Relaxed crystal structures

Zr2CoAg2 (I4/mmm), relaxed in r2SCAN:
{"group": "I4/mmm", "cell": {"a": 3.38, "c": 15.757}, "sites": [["Co", "2a", 0, 0, 0], ["Zr", "4e", 0, 0, 0.4041], ["Ag", "4e", 0, 0, 0.2027]]}

Zr2CoAu2 (I4/mmm), relaxed in LDA:
{"group": "I4/mmm", "cell": {"a": 3.385, "c": 14.786}, "sites": [["Co", "2a", 0, 0, 0], ["Zr", "4e", 0, 0, 0.4014], ["Au", "4e", 0, 0, 0.1979]]}

Zr2CoAg2 (I4/mmm), relaxed in LDA:
{"group": "I4/mmm", "cell": {"a": 3.271, "c": 15.578}, "sites": [["Co", "2a", 0, 0, 0], ["Zr", "4e", 0, 0, 0.4065], ["Ag", "4e", 0, 0, 0.2033]]}

Zr2Co2PbBi (P-4m2), relaxed in r2SCAN:
{"group": "P-4m2", "cell": {"a": 4.387, "c": 6.204}, "sites": [["Bi", "1a", 0, 0, 0], ["Pb", "1c", 0.5, 0.5, 0.5], ["Zr", "1b", 0.5, 0.5, 0], ["Zr", "1d", 0, 0, 0.5], ["Co", "2g", 0, 0.5, 0.2471]]}

Zr3Co3SnBi2 (I-4m2), relaxed in r2SCAN:
{"group": "I-4m2", "cell": {"a": 4.365, "c": 18.493}, "sites": [["Sn", "2a", 0, 0, 0], ["Bi", "4e", 0, 0, 0.3329], ["Zr", "2b", 0, 0, 0.5], ["Zr", "4e", 0, 0, 0.1649], ["Co", "4f", 0, 0.5, 0.082], ["Co", "2d", 0, 0.5, 0.75]]}

Zr3Co2RuSb3 (I-4m2), relaxed in LDA:
{"group": "I-4m2", "cell": {"a": 4.278, "c": 18.288}, "sites": [["Sb", "2a", 0, 0, 0], ["Sb", "4e", 0, 0, 0.3373], ["Zr", "2b", 0, 0, 0.5], ["Zr", "4e", 0, 0, 0.1626], ["Co", "4f", 0, 0.5, 0.0811], ["Ru", "2d", 0, 0.5, 0.75]]}

Zr3Co2RuSb3 (I-4m2), relaxed in r2SCAN:
{"group": "I-4m2", "cell": {"a": 4.343, "c": 18.554}, "sites": [["Sb", "2a", 0, 0, 0], ["Sb", "4e", 0, 0, 0.337], ["Zr", "2b", 0, 0, 0.5], ["Zr", "4e", 0, 0, 0.1629], ["Co", "4f", 0, 0.5, 0.0812], ["Ru", "2d", 0, 0.5, 0.75]]}

Zr3Co2RuSb3 (P3m1), relaxed in r2SCAN:
{"group": "P3m1", "cell": {"a": 4.336, "c": 10.735}, "sites": [["Zr", "1a", 0, 0, 0], ["Zr", "1c", "2/3", "1/3", 0.3509], ["Zr", "1b", "1/3", "2/3", 0.6775], ["Ru", "1a", 0, 0, 0.2608], ["Co", "1c", "2/3", "1/3", 0.5977], ["Co", "1b", "1/3", "2/3", 0.9223], ["Sb", "1a", 0, 0, 0.5171], ["Sb", "1c", "2/3", "1/3", 0.8401], ["Sb", "1b", "1/3", "2/3", 0.1662]]}
